Relaxed structures from a DFT study of these cases:
- MoCl5 adsorbed on a full inhibitor layer of aniline (bound by aniline + OH* → C6H6N* + H2O; 3.9 per nm²) on amorphous Ta2O5 with 4.7 OH per nm²
- the reaction [C6H6N]* + MoCl5 → Cl* + [C6H6N]MoCl4* at a full inhibitor layer of aniline (bound by aniline + OH* → C6H6N* + H2O; 3.9 per nm²) on amorphous Ta2O5 with 4.7 OH per nm²
- the reaction MoCl5 → MoCl4* + Cl* at a full inhibitor layer of aniline (bound by aniline + OH* → C6H6N* + H2O; 3.9 per nm²) on amorphous Ta2O5 with 4.7 OH per nm²
- MoCl5 adsorbed on a full inhibitor layer of aniline (bound by aniline + OH* → C6H6N* + H2O; 3.9 per nm²), less one molecule per cell, on amorphous Ta2O5 with 4.7 OH per nm²
- the reaction [C6H6N]* + MoCl5 → Cl* + [C6H6N]MoCl4 at a full inhibitor layer of aniline (bound by aniline + OH* → C6H6N* + H2O; 3.9 per nm²), less one molecule per cell, on amorphous Ta2O5 with 4.7 OH per nm²
- the reaction MoCl5 → MoCl4* + Cl* at a full inhibitor layer of aniline (bound by aniline + OH* → C6H6N* + H2O; 3.9 per nm²), less one molecule per cell, on amorphous Ta2O5 with 4.7 OH per nm²
- the reaction O-H* + MoCl5 → O-MoCl4* + HCl at a full inhibitor layer of aniline (bound by aniline + OH* → C6H6N* + H2O; 3.9 per nm²), less one molecule per cell, on amorphous Ta2O5 with 4.7 OH per nm²

They can include metastable forms and reference structures, such as a clean host or a free molecule. Learned potentials proposed many of the starting structures, and made any amorphous part.

A slab (C24Cl5H32MoN4O62Ta24, net moment 1 μB), relaxed in r2SCAN+rVV10 with the first 49 atoms held:
152
Lattice="11.1278 0 0 -0.443 11.4116 0 0 0 30" pbc="T T F"
H 3.724 9.519 6
H 2.882 7.387 6.176
O 2.842 9.295 6.318
O 2.924 6.495 6.567
H 0.595 9.244 6.573
H 1.854 0.684 7.546
O 0.745 9.534 7.479
H 6.773 5.905 7.679
O 9.882 7.999 7.74
O 7.698 6.181 7.752
O 4.599 10.291 7.785
O 2.536 0.328 8.125
O 4.84 5.154 8.054
Ta 2.679 9.712 8.248
Ta 3.183 6.081 8.387
O 7.596 0.341 8.471
O 9.711 10.951 8.577
H 5.228 4.593 8.747
O 1.61 5.16 8.701
O 10.525 2.332 8.774
O 10.202 5.142 8.752
Ta 9.133 6.652 8.841
O 3.209 7.957 8.753
Ta 5.841 0.005 9.033
O 1.934 2.64 8.963
Ta 10.502 9.309 9.037
O 4.866 1.625 9.154
Ta 9.224 1.087 9.33
Ta 0.371 3.85 9.551
O 7.918 2.576 9.663
O 1.227 9.525 9.707
Ta 3.028 1.444 9.814
O 8.508 8.423 9.819
O 3.427 10.754 9.916
O -0.254 7.551 10.129
O 3.652 5.793 10.381
O 8.093 5.995 10.474
O 5.946 4.169 10.618
O 5.814 10.594 10.649
Ta 7.89 4.029 10.814
O 9.86 3.814 10.904
O 9.649 0.663 11.041
O 5.704 8.032 10.97
O 10.435 9.963 11.014
O 1.763 1.004 11.234
O 3.557 2.826 11.165
O 1.224 3.877 11.188
Ta 7.494 7.897 11.373
O 2.809 8.551 11.393
Ta 4.327 4.608 11.55
Ta 0.824 8.408 11.566
Ta 4.368 9.514 11.56
Ta -0.258 11.358 12.269
O 1.357 6.797 12.485
O 3.796 11.194 12.52
O -0.062 1.989 12.574
O 8 3.497 12.574
O 7.632 9.367 12.557
Ta 1.928 2.704 12.693
O 1.015 9.976 12.723
O 10.289 8.063 12.767
O 2.911 4.621 12.929
O 5.381 5.485 12.917
Ta 10.07 3.598 12.956
O 9.972 5.441 12.957
O 7.728 6.813 12.998
O 4.82 8.918 13.26
O 3.547 2.319 13.69
O 9.624 10.946 13.661
O 1.633 0.854 13.771
O 0.774 3.919 13.794
H 8.099 1.357 13.919
Ta 3.49 0.395 14.068
O 7.572 0.571 14.113
Ta 1.852 5.849 14.112
Ta 9.731 6.961 14.116
Ta 6.531 5.939 14.327
Ta 8.073 10.059 14.322
O 9.353 3.119 14.685
O 2.926 7.35 14.658
O 0.211 6.497 14.989
O 8.752 8.451 14.992
O 8.378 5.679 15.124
Ta 4.23 8.617 15.113
O 3.103 10.149 15.061
H 3.288 3.958 15.209
O 6.2 9.998 15.205
O 4.933 0.913 15.349
H 10.734 0.939 15.269
O 6.337 4.326 15.345
O 5.722 7.25 15.285
N 2.787 4.761 15.583
Ta 8.092 3.794 15.914
Ta 6.605 0.408 15.953
C 10.65 1.051 16.337
O 7.427 2.072 16.376
H 1.121 2.474 16.433
N 8.283 10.918 16.37
H 1.672 9.454 16.795
C 9.679 0.334 17.036
C 0.388 1.913 17.005
H 4.165 3.042 17.033
C 2.943 4.815 16.956
H 8.065 10.138 16.993
N 4.165 8.533 17.133
H 1.75 6.591 17.229
C 3.693 3.826 17.621
N 8.879 4.39 17.598
H 4.955 8.051 17.552
C 2.335 5.821 17.721
H 6.813 6.082 17.7
C 2.033 9.496 17.814
H 9.568 3.759 18.014
C 7.729 6.467 18.139
C 3.314 9.019 18.125
C 8.866 5.659 18.199
Cl 5.583 11.371 18.192
C 9.613 0.49 18.427
C 0.314 2.069 18.385
H 0.242 10.396 18.544
H 6.879 8.375 18.64
C 7.764 7.748 18.678
C 10.018 6.133 18.831
C 1.223 10.022 18.809
H 1.001 2.73 18.901
H 10.896 5.499 18.88
H 6.751 1.723 18.962
C 3.806 3.835 19.002
H 8.417 11.357 18.988
C 10.486 1.342 19.092
C 2.473 5.83 19.101
C 8.914 8.222 19.299
O 7.14 2.498 19.445
C 10.038 7.404 19.378
H 4.354 3.044 19.501
C 3.723 9.026 19.466
H 2.007 6.625 19.672
H 4.7 8.631 19.725
H 8.933 9.21 19.742
C 3.198 4.838 19.754
H -0.193 7.766 19.866
C 1.652 10.062 20.132
H 10.416 1.443 20.168
C 2.903 9.545 20.455
H 3.288 4.841 20.833
H 1.016 10.483 20.901
Mo 7.212 2.559 21.248
Cl 9.051 3.964 21.282
Cl 5.386 1.141 21.478
H 3.249 9.555 21.482
Cl 6.034 4.177 22.296
Cl 8.439 1.006 22.352

A slab (C24Cl5H32MoN4O62Ta24, net moment 1 μB), relaxed in r2SCAN+rVV10 with the first 49 atoms held:
152
Lattice="11.1278 0 0 -0.443 11.4116 0 0 0 30" pbc="T T F"
H 3.724 9.519 6
H 2.882 7.387 6.176
O 2.842 9.295 6.318
O 2.924 6.495 6.567
H 0.595 9.244 6.573
H 1.854 0.684 7.546
O 0.745 9.534 7.479
H 6.773 5.905 7.679
O 9.882 7.999 7.74
O 7.698 6.181 7.752
O 4.599 10.291 7.785
O 2.536 0.328 8.125
O 4.84 5.154 8.054
Ta 2.679 9.712 8.248
Ta 3.183 6.081 8.387
O 7.596 0.341 8.471
O 9.711 10.951 8.577
H 5.228 4.593 8.747
O 1.61 5.16 8.701
O 10.525 2.332 8.774
O 10.202 5.142 8.752
Ta 9.133 6.652 8.841
O 3.209 7.957 8.753
Ta 5.841 0.005 9.033
O 1.934 2.64 8.963
Ta 10.502 9.309 9.037
O 4.866 1.625 9.154
Ta 9.224 1.087 9.33
Ta 0.371 3.85 9.551
O 7.918 2.576 9.663
O 1.227 9.525 9.707
Ta 3.028 1.444 9.814
O 8.508 8.423 9.819
O 3.427 10.754 9.916
O -0.254 7.551 10.129
O 3.652 5.793 10.381
O 8.093 5.995 10.474
O 5.946 4.169 10.618
O 5.814 10.594 10.649
Ta 7.89 4.029 10.814
O 9.86 3.814 10.904
O 9.649 0.663 11.041
O 5.704 8.032 10.97
O 10.435 9.963 11.014
O 1.763 1.004 11.234
O 3.557 2.826 11.165
O 1.224 3.877 11.188
Ta 7.494 7.897 11.373
O 2.809 8.551 11.393
Ta 4.327 4.608 11.553
Ta 0.825 8.413 11.566
Ta 4.368 9.517 11.56
Ta -0.266 11.359 12.275
O 1.363 6.807 12.501
O 3.795 11.196 12.516
O -0.067 1.991 12.573
O 8.009 3.491 12.575
O 7.628 9.368 12.554
Ta 1.931 2.698 12.694
O 1.013 9.979 12.724
O 10.289 8.069 12.762
Ta 10.076 3.607 12.945
O 2.914 4.623 12.936
O 9.978 5.448 12.944
O 5.388 5.473 12.92
O 7.732 6.811 12.997
O 4.825 8.92 13.257
O 3.539 2.314 13.692
O 9.612 10.951 13.663
O 1.622 0.854 13.769
O 0.772 3.921 13.79
H 8.045 1.358 13.871
Ta 3.477 0.379 14.068
O 7.544 0.564 14.098
Ta 1.849 5.843 14.118
Ta 9.728 6.965 14.108
Ta 6.541 5.927 14.332
Ta 8.058 10.059 14.318
O 9.366 3.143 14.693
O 2.934 7.336 14.687
O 0.205 6.496 14.99
O 8.753 8.455 14.986
O 3.075 10.128 15.026
O 8.393 5.69 15.127
Ta 4.238 8.611 15.108
H 3.291 3.959 15.235
O 6.19 9.996 15.207
H 10.631 1.023 15.28
O 6.371 4.313 15.345
O 5.732 7.247 15.273
O 4.91 0.896 15.359
N 2.757 4.744 15.604
Ta 6.596 0.42 15.948
Ta 8.135 3.803 15.933
C 10.601 1.055 16.357
O 7.419 2.076 16.354
N 8.257 10.902 16.368
H 1.067 2.481 16.481
H 1.597 8.99 16.565
C 9.677 0.273 17.048
C 0.366 1.871 17.045
C 2.869 4.787 16.98
H 8.007 10.124 16.979
H 4.204 3.099 17.085
N 4.184 8.615 17.125
H 1.549 6.471 17.226
N 8.934 4.377 17.619
H 5.046 8.368 17.604
C 1.857 9.135 17.606
C 3.664 3.847 17.662
C 2.168 5.741 17.734
H 9.845 4.065 17.953
C 3.185 8.967 18.029
H 6.385 4.748 18.207
H -0.146 9.612 18.157
Cl 5.596 11.386 18.203
C 8.401 5.514 18.256
C 9.69 0.306 18.449
C 0.366 1.913 18.435
C 7.02 5.597 18.447
H 10.292 6.516 18.498
C 0.868 9.471 18.515
C 9.218 6.582 18.641
H 6.92 1.642 18.959
H 1.069 2.545 18.967
C 3.746 3.864 19.045
C 6.456 6.736 19.007
H 8.537 11.11 19.003
C 10.59 1.114 19.131
C 2.268 5.759 19.117
H 5.385 6.756 19.182
C 8.648 7.71 19.209
O 7.336 2.427 19.407
C 7.268 7.799 19.388
C 3.472 9.129 19.392
H 9.29 8.524 19.527
H 4.344 3.117 19.558
H 1.731 6.518 19.676
H 4.491 9.003 19.739
C 3.054 4.821 19.785
H 6.84 8.678 19.858
C 1.164 9.64 19.864
H 10.581 1.128 20.214
C 2.474 9.462 20.296
H 0.387 9.913 20.569
H 3.122 4.829 20.865
Cl 9.315 3.931 21.137
Mo 7.409 2.612 21.199
H 2.726 9.59 21.341
Cl 5.525 1.273 21.485
Cl 6.281 4.344 22.105
Cl 8.552 1.11 22.449

A slab (C24Cl5H32MoN4O62Ta24, net moment 1 μB), relaxed in r2SCAN+rVV10 with the first 49 atoms held:
152
Lattice="11.1278 0 0 -0.443 11.4116 0 0 0 30" pbc="T T F"
H 3.724 9.519 6
H 2.882 7.387 6.176
O 2.842 9.295 6.318
O 2.924 6.495 6.567
H 0.595 9.244 6.573
H 1.854 0.684 7.546
O 0.745 9.534 7.479
H 6.773 5.905 7.679
O 9.882 7.999 7.74
O 7.698 6.181 7.752
O 4.599 10.291 7.785
O 2.536 0.328 8.125
O 4.84 5.154 8.054
Ta 2.679 9.712 8.248
Ta 3.183 6.081 8.387
O 7.596 0.341 8.471
O 9.711 10.951 8.577
H 5.228 4.593 8.747
O 1.61 5.16 8.701
O 10.525 2.332 8.774
O 10.202 5.142 8.752
Ta 9.133 6.652 8.841
O 3.209 7.957 8.753
Ta 5.841 0.005 9.033
O 1.934 2.64 8.963
Ta 10.502 9.309 9.037
O 4.866 1.625 9.154
Ta 9.224 1.087 9.33
Ta 0.371 3.85 9.551
O 7.918 2.576 9.663
O 1.227 9.525 9.707
Ta 3.028 1.444 9.814
O 8.508 8.423 9.819
O 3.427 10.754 9.916
O -0.254 7.551 10.129
O 3.652 5.793 10.381
O 8.093 5.995 10.474
O 5.946 4.169 10.618
O 5.814 10.594 10.649
Ta 7.89 4.029 10.814
O 9.86 3.814 10.904
O 9.649 0.663 11.041
O 5.704 8.032 10.97
O 10.435 9.963 11.014
O 1.763 1.004 11.234
O 3.557 2.826 11.165
O 1.224 3.877 11.188
Ta 7.494 7.897 11.373
O 2.809 8.551 11.393
Ta 0.827 8.468 11.534
Ta 4.335 4.608 11.55
Ta 4.365 9.533 11.576
Ta -0.273 11.381 12.288
O 1.353 6.803 12.457
O -0.072 1.998 12.573
O 8.006 3.521 12.585
O 7.638 9.361 12.554
O 3.743 11.156 12.553
Ta 1.943 2.682 12.71
O 10.299 8.08 12.739
O 1.008 9.989 12.724
O 5.409 5.476 12.904
O 10.011 5.458 12.914
Ta 10.085 3.617 12.965
O 2.962 4.612 12.991
O 7.754 6.803 12.991
O 4.863 8.878 13.23
O 3.531 2.276 13.696
O 9.624 10.922 13.687
O 1.592 0.85 13.767
H 8.022 1.244 13.834
O 0.81 3.933 13.803
Ta 1.848 5.903 14.012
Ta 3.456 0.348 14.137
O 7.552 0.442 14.089
Ta 9.722 6.974 14.07
Ta 6.575 5.888 14.32
Ta 8.057 10.037 14.311
O 3.113 7.175 14.576
O 9.411 3.175 14.692
O 0.228 6.568 14.922
O 3.119 10.003 14.949
O 8.754 8.418 14.996
O 8.411 5.641 15.125
Ta 4.365 8.589 15.12
O 5.014 0.824 15.233
O 5.816 7.185 15.322
O 6.155 9.872 15.26
H 10.398 1.135 15.379
O 6.333 4.293 15.351
H 3.303 4.244 15.701
Ta 8.081 3.746 15.928
N 2.49 4.838 15.881
Ta 6.598 0.323 16.046
H 1.5 8.723 16.092
O 7.511 1.995 16.242
N 8.236 10.781 16.401
C 10.378 1.116 16.457
H 0.541 2.807 16.64
Cl 2.84 0.861 16.886
H 0.423 6.07 17.026
H 7.972 9.992 16.99
C 9.576 0.186 17.12
H 1.546 0.879 17.084
N 3.976 8.462 17.098
C -0.012 2.045 17.18
C 2.26 4.928 17.197
H 8.475 6.788 17.213
C 1.561 8.809 17.168
H 10.589 9.129 17.368
H 4.014 3.767 17.737
N 8.814 4.173 17.687
C 1.126 5.626 17.713
H 4.74 8.224 17.73
O 6.161 0.117 17.838
C 2.799 8.677 17.821
C 0.405 9.039 17.897
H 9.139 3.311 18.13
C 3.159 4.313 18.119
C 8.535 6.524 18.262
C 9.604 0.149 18.516
C 0.014 2.008 18.576
C 8.704 5.19 18.642
H 8.307 8.538 18.942
Cl 5.997 2.854 19.006
H 8.545 10.84 19.048
H 0.612 2.721 19.131
C 0.942 5.726 19.071
C 10.398 1.036 19.233
C 8.454 7.506 19.236
C 2.821 8.727 19.22
C 0.444 9.133 19.284
C 2.964 4.432 19.473
H 0.087 6.267 19.455
Mo 6.038 0.564 19.698
H 3.765 8.613 19.738
H 10.666 9.311 19.849
C 1.658 8.961 19.938
C 8.783 4.863 19.999
C 1.859 5.145 19.959
H 3.673 3.973 20.15
Cl 6.039 9.678 20.147
H 10.408 0.98 20.314
H 8.878 3.821 20.289
Cl 3.95 0.596 20.52
C 8.537 7.187 20.586
H 1.706 5.244 21.027
C 8.703 5.858 20.96
H 1.708 9.016 21.019
Cl 7.615 1.125 21.244
H 8.448 7.966 21.333
H 8.755 5.59 22.009

A slab (C24Cl4H31MoN4O62Ta24, net moment 1 μB), relaxed in r2SCAN+rVV10 with the first 49 atoms held:
150
Lattice="11.1278 0 0 -0.443 11.4116 0 0 0 30" pbc="T T F"
H 3.724 9.519 6
H 2.882 7.387 6.176
O 2.842 9.295 6.318
O 2.924 6.495 6.567
H 0.595 9.244 6.573
H 1.854 0.684 7.546
O 0.745 9.534 7.479
H 6.773 5.905 7.679
O 9.882 7.999 7.74
O 7.698 6.181 7.752
O 4.599 10.291 7.785
O 2.536 0.328 8.125
O 4.84 5.154 8.054
Ta 2.679 9.712 8.248
Ta 3.183 6.081 8.387
O 7.596 0.341 8.471
O 9.711 10.951 8.577
H 5.228 4.593 8.747
O 1.61 5.16 8.701
O 10.525 2.332 8.774
O 10.202 5.142 8.752
Ta 9.133 6.652 8.841
O 3.209 7.957 8.753
Ta 5.841 0.005 9.033
O 1.934 2.64 8.963
Ta 10.502 9.309 9.037
O 4.866 1.625 9.154
Ta 9.224 1.087 9.33
Ta 0.371 3.85 9.551
O 7.918 2.576 9.663
O 1.227 9.525 9.707
Ta 3.028 1.444 9.814
O 8.508 8.423 9.819
O 3.427 10.754 9.916
O -0.254 7.551 10.129
O 3.652 5.793 10.381
O 8.093 5.995 10.474
O 5.946 4.169 10.618
O 5.814 10.594 10.649
Ta 7.89 4.029 10.814
O 9.86 3.814 10.904
O 9.649 0.663 11.041
O 5.704 8.032 10.97
O 10.435 9.963 11.014
O 1.763 1.004 11.234
O 3.557 2.826 11.165
O 1.224 3.877 11.188
Ta 7.494 7.897 11.373
O 2.809 8.551 11.393
Ta 0.826 8.466 11.535
Ta 4.336 4.608 11.555
Ta 4.376 9.515 11.567
Ta -0.283 11.382 12.287
O 1.352 6.802 12.454
O 7.617 9.363 12.541
O 3.799 11.181 12.522
O -0.062 1.998 12.573
O 8.007 3.503 12.58
Ta 1.943 2.692 12.708
O 10.3 8.078 12.737
O 1.004 9.997 12.724
O 5.414 5.449 12.925
O 9.997 5.458 12.925
Ta 10.085 3.618 12.96
O 2.953 4.617 12.985
O 7.745 6.803 12.994
O 4.837 8.887 13.238
H 7.815 1.243 13.728
O 3.54 2.274 13.68
O 9.567 10.944 13.656
O 1.597 0.848 13.78
O 0.804 3.937 13.802
O 7.394 0.431 14.037
Ta 1.836 5.911 14.021
Ta 3.458 0.335 14.078
Ta 9.704 6.985 14.075
Ta 6.567 5.896 14.346
Ta 8.008 10.072 14.307
O 3.08 7.197 14.599
O 9.41 3.154 14.684
O 0.216 6.57 14.923
O 3.055 10.024 14.946
O 8.714 8.444 14.963
O 8.419 5.654 15.132
Ta 4.331 8.616 15.137
H 10.573 1.007 15.276
O 5.781 7.208 15.313
O 6.09 9.896 15.285
O 4.814 0.821 15.411
O 6.353 4.336 15.417
H 3.356 4.215 15.619
N 2.549 4.804 15.835
Ta 8.127 3.742 15.934
Ta 6.517 0.358 16.042
H 1.467 8.757 16.132
O 7.454 2.011 16.173
N 8.203 10.852 16.339
C 10.576 0.972 16.352
H 1.115 2.298 16.509
H 7.928 10.083 16.95
C 9.639 0.19 17.028
H 0.531 6.049 17.033
C 0.401 1.694 17.06
N 3.959 8.528 17.114
C 2.341 4.859 17.156
C 1.536 8.821 17.209
H 8.475 6.649 17.348
H 10.555 9.064 17.438
H 4.084 3.655 17.645
N 9.045 4.065 17.624
C 1.231 5.571 17.701
H 4.739 8.343 17.744
C 2.782 8.714 17.849
O 6.227 0.142 17.856
H 9.566 3.238 17.931
C 0.379 8.99 17.954
C 3.24 4.203 18.05
C 9.677 0.152 18.425
C 8.59 6.328 18.377
C 0.438 1.654 18.45
C 8.895 4.995 18.663
H 1.19 2.21 18.996
Cl 6.139 2.874 19.046
H 8.524 10.941 18.965
C 10.632 0.876 19.126
C 1.065 5.643 19.062
H 8.213 8.271 19.193
C 2.819 8.75 19.248
C 0.428 9.052 19.342
C 3.06 4.293 19.408
C 8.459 7.24 19.413
H 0.23 6.198 19.469
Mo 6.153 0.576 19.717
H 3.773 8.663 19.755
C 1.974 5.016 19.924
H 10.648 9.183 19.917
C 9.062 4.591 19.989
C 1.656 8.923 19.981
H 3.767 3.805 20.068
Cl 6.104 9.664 20.113
H 10.645 0.822 20.208
H 9.268 3.548 20.204
Cl 4.071 0.62 20.555
C 8.626 6.842 20.734
H 1.835 5.087 20.996
C 8.929 5.513 21.015
H 1.714 8.963 21.063
Cl 7.777 1.072 21.234
H 8.505 7.562 21.534
H 9.048 5.187 22.041

A slab (C24H32N4O62Ta24), relaxed in r2SCAN+rVV10 with the first 49 atoms held:
146
Lattice="11.1278 0 0 -0.443 11.4116 0 0 0 30" pbc="T T F"
H 3.724 9.519 6
H 2.882 7.387 6.176
O 2.842 9.295 6.318
O 2.924 6.495 6.567
H 0.595 9.244 6.573
H 1.854 0.684 7.546
O 0.745 9.534 7.479
H 6.773 5.905 7.679
O 9.882 7.999 7.74
O 7.698 6.181 7.752
O 4.599 10.291 7.785
O 2.536 0.328 8.125
O 4.84 5.154 8.054
Ta 2.679 9.712 8.248
Ta 3.183 6.081 8.387
O 7.596 0.341 8.471
O 9.711 10.951 8.577
H 5.228 4.593 8.747
O 1.61 5.16 8.701
O 10.525 2.332 8.774
O 10.202 5.142 8.752
Ta 9.133 6.652 8.841
O 3.209 7.957 8.753
Ta 5.841 0.005 9.033
O 1.934 2.64 8.963
Ta 10.502 9.309 9.037
O 4.866 1.625 9.154
Ta 9.224 1.087 9.33
Ta 0.371 3.85 9.551
O 7.918 2.576 9.663
O 1.227 9.525 9.707
Ta 3.028 1.444 9.814
O 8.508 8.423 9.819
O 3.427 10.754 9.916
O -0.254 7.551 10.129
O 3.652 5.793 10.381
O 8.093 5.995 10.474
O 5.946 4.169 10.618
O 5.814 10.594 10.649
Ta 7.89 4.029 10.814
O 9.86 3.814 10.904
O 9.649 0.663 11.041
O 5.704 8.032 10.97
O 10.435 9.963 11.014
O 1.763 1.004 11.234
O 3.557 2.826 11.165
O 1.224 3.877 11.188
Ta 7.494 7.897 11.373
O 2.809 8.551 11.393
Ta 4.325 4.61 11.552
Ta 0.819 8.413 11.568
Ta 4.367 9.516 11.552
Ta -0.265 11.358 12.276
O 1.361 6.805 12.499
O 7.633 9.37 12.546
O 3.812 11.187 12.522
O -0.055 1.99 12.581
O 8.001 3.491 12.574
Ta 1.934 2.7 12.693
O 1.008 9.972 12.728
O 10.283 8.054 12.762
O 2.91 4.622 12.93
O 5.378 5.501 12.906
Ta 10.067 3.597 12.96
O 9.967 5.436 12.971
O 7.725 6.814 13
O 4.83 8.906 13.255
O 3.558 2.324 13.686
O 9.613 10.958 13.656
O 1.651 0.855 13.778
H 8.026 1.325 13.849
O 0.779 3.919 13.799
Ta 3.519 0.402 14.074
O 7.532 0.538 14.109
Ta 1.835 5.841 14.113
Ta 9.711 6.973 14.122
Ta 6.529 5.932 14.323
Ta 8.037 10.082 14.312
O 9.354 3.115 14.69
O 2.932 7.33 14.675
O 0.198 6.509 14.99
O 8.74 8.463 14.983
O 3.094 10.127 15.038
O 8.364 5.669 15.132
Ta 4.236 8.61 15.085
H 3.242 3.947 15.242
O 6.198 9.97 15.218
H 10.821 0.862 15.299
O 6.326 4.287 15.289
O 5.704 7.217 15.303
O 4.93 0.893 15.363
N 2.763 4.768 15.609
Ta 8.063 3.759 15.9
Ta 6.583 0.366 16.057
C 10.685 1.027 16.356
O 7.423 2.06 16.406
N 8.288 10.928 16.365
H 1.174 2.428 16.471
H 1.703 9.485 16.839
C 3.063 4.926 16.948
C 9.661 0.364 17.033
C 0.401 1.906 17.027
H 4.436 3.268 16.993
H 8.089 10.143 16.986
N 4.217 8.615 17.125
H 1.756 6.613 17.251
H 5.013 8.142 17.542
C 3.971 4.054 17.581
N 8.825 4.378 17.604
C 2.464 5.936 17.717
H 6.864 6.176 17.709
C 2.129 9.659 17.819
O 5.68 11.344 17.813
H 9.503 3.734 18.017
C 8.917 5.679 18.122
C 7.82 6.543 18.07
C 3.436 9.221 18.096
C 9.512 0.6 18.408
C 0.255 2.132 18.392
H 7.1 8.528 18.446
H 4.991 10.923 18.351
C 7.954 7.859 18.496
H 0.377 10.63 18.548
C 10.129 6.138 18.647
H -0.144 5.472 18.677
C 1.378 10.294 18.793
H 8.693 0.125 18.937
H 0.929 2.806 18.91
C 4.276 4.201 18.924
C 9.166 8.321 18.997
C 10.366 1.467 19.079
C 2.774 6.069 19.062
C 10.248 7.45 19.079
H 9.271 9.347 19.329
H 4.981 3.519 19.387
C 3.932 9.409 19.4
H 0.069 7.804 19.465
H 2.31 6.863 19.637
C 3.682 5.212 19.677
H 4.915 9.02 19.651
H 10.23 1.632 20.141
C 1.889 10.501 20.073
C 3.165 10.042 20.373
H 3.919 5.326 20.728
H 1.294 11.003 20.826
H 3.573 10.172 21.368

A slab (C24Cl5H32MoN4O62Ta24, net moment 1 μB), relaxed in r2SCAN+rVV10 with the first 49 atoms held:
152
Lattice="11.1278 0 0 -0.443 11.4116 0 0 0 30" pbc="T T F"
H 3.724 9.519 6
H 2.882 7.387 6.176
O 2.842 9.295 6.318
O 2.924 6.495 6.567
H 0.595 9.244 6.573
H 1.854 0.684 7.546
O 0.745 9.534 7.479
H 6.773 5.905 7.679
O 9.882 7.999 7.74
O 7.698 6.181 7.752
O 4.599 10.291 7.785
O 2.536 0.328 8.125
O 4.84 5.154 8.054
Ta 2.679 9.712 8.248
Ta 3.183 6.081 8.387
O 7.596 0.341 8.471
O 9.711 10.951 8.577
H 5.228 4.593 8.747
O 1.61 5.16 8.701
O 10.525 2.332 8.774
O 10.202 5.142 8.752
Ta 9.133 6.652 8.841
O 3.209 7.957 8.753
Ta 5.841 0.005 9.033
O 1.934 2.64 8.963
Ta 10.502 9.309 9.037
O 4.866 1.625 9.154
Ta 9.224 1.087 9.33
Ta 0.371 3.85 9.551
O 7.918 2.576 9.663
O 1.227 9.525 9.707
Ta 3.028 1.444 9.814
O 8.508 8.423 9.819
O 3.427 10.754 9.916
O -0.254 7.551 10.129
O 3.652 5.793 10.381
O 8.093 5.995 10.474
O 5.946 4.169 10.618
O 5.814 10.594 10.649
Ta 7.89 4.029 10.814
O 9.86 3.814 10.904
O 9.649 0.663 11.041
O 5.704 8.032 10.97
O 10.435 9.963 11.014
O 1.763 1.004 11.234
O 3.557 2.826 11.165
O 1.224 3.877 11.188
Ta 7.494 7.897 11.373
O 2.809 8.551 11.393
Ta 4.331 4.613 11.546
Ta 0.824 8.45 11.549
Ta 4.374 9.51 11.56
Ta -0.279 11.38 12.285
O 1.388 6.804 12.487
O 7.619 9.372 12.535
O 3.789 11.167 12.542
O 11.043 2.009 12.603
O 8.01 3.49 12.578
Ta 1.919 2.701 12.692
O 1.018 9.994 12.714
O 5.392 5.559 12.841
O 10.332 8.066 12.771
O 2.935 4.612 12.945
Ta 10.041 3.62 13.018
O 9.994 5.456 12.952
O 7.783 6.809 12.98
O 4.819 8.896 13.256
O 3.525 2.286 13.696
O 9.601 10.95 13.658
O 1.609 0.845 13.775
H 8.009 1.38 13.844
O 0.798 3.93 13.818
Ta 3.471 0.362 14.087
O 7.545 0.574 14.099
Ta 1.861 5.896 14.063
Ta 9.733 6.982 14.118
Ta 6.573 5.899 14.265
Ta 8.015 10.092 14.299
O 3.023 7.242 14.702
O 9.323 3.303 14.771
O 8.744 8.475 14.948
O 0.239 6.517 14.964
O 6.402 4.197 15.082
Ta 4.309 8.627 15.13
O 3.101 10.086 15.093
H 3.05 3.721 15.211
O 8.384 5.717 15.167
O 5.749 7.187 15.234
O 6.149 9.999 15.196
H 10.414 1.191 15.284
O 4.883 0.881 15.36
N 2.763 4.615 15.612
Ta 6.58 0.424 16.017
Ta 8.029 3.867 16.075
C 10.558 1.014 16.337
O 7.477 2.115 16.332
N 8.234 10.85 16.35
H 1.018 2.438 16.486
C 3.046 4.646 16.921
H 8.853 6.772 16.94
H 7.94 10.08 16.95
C 9.747 0.098 17.005
C 0.419 1.709 17.024
H 3.703 2.579 16.987
N 4.448 8.498 17.138
H 2.491 6.72 17.192
H 5.171 7.807 17.338
C 3.526 3.472 17.579
H 2.397 10.189 17.553
C 2.869 5.831 17.68
C 9.632 6.682 17.679
O 6.224 0.204 17.82
N 9.313 4.225 17.799
Cl 6.621 5.099 17.815
H 9.961 8.782 17.771
H 9.906 3.406 17.97
C 9.985 5.419 18.184
C 10.22 7.818 18.189
C 4.107 9.13 18.331
C 0.625 1.49 18.383
C 3.018 10.004 18.423
C 9.533 11.275 18.365
H 6.623 0.698 18.573
H 1.39 2.042 18.915
C 3.747 3.476 18.931
H 8.889 10.587 18.906
C 10.966 0.553 19.045
C 3.168 5.834 19.021
C -0.181 5.343 19.204
C -0.025 7.742 19.267
Cl 7.974 2.076 19.409
H 4.095 2.579 19.43
H 5.717 8.186 19.414
C 4.882 8.879 19.475
H 0.14 4.374 19.564
H 3.069 6.75 19.588
C 2.749 10.639 19.627
C 3.558 4.658 19.668
H 0.385 8.648 19.699
H 1.91 11.319 19.685
Mo 8.175 4.497 19.773
C 0.323 6.504 19.776
H 11.09 0.388 20.109
Cl 8.039 6.725 20.499
H 0.988 6.424 20.625
H 3.706 4.657 20.737
C 4.599 9.515 20.671
C 3.535 10.408 20.753
Cl 6.27 4.136 21.008
Cl 9.564 3.915 21.548
H 5.216 9.314 21.539
H 3.315 10.914 21.685
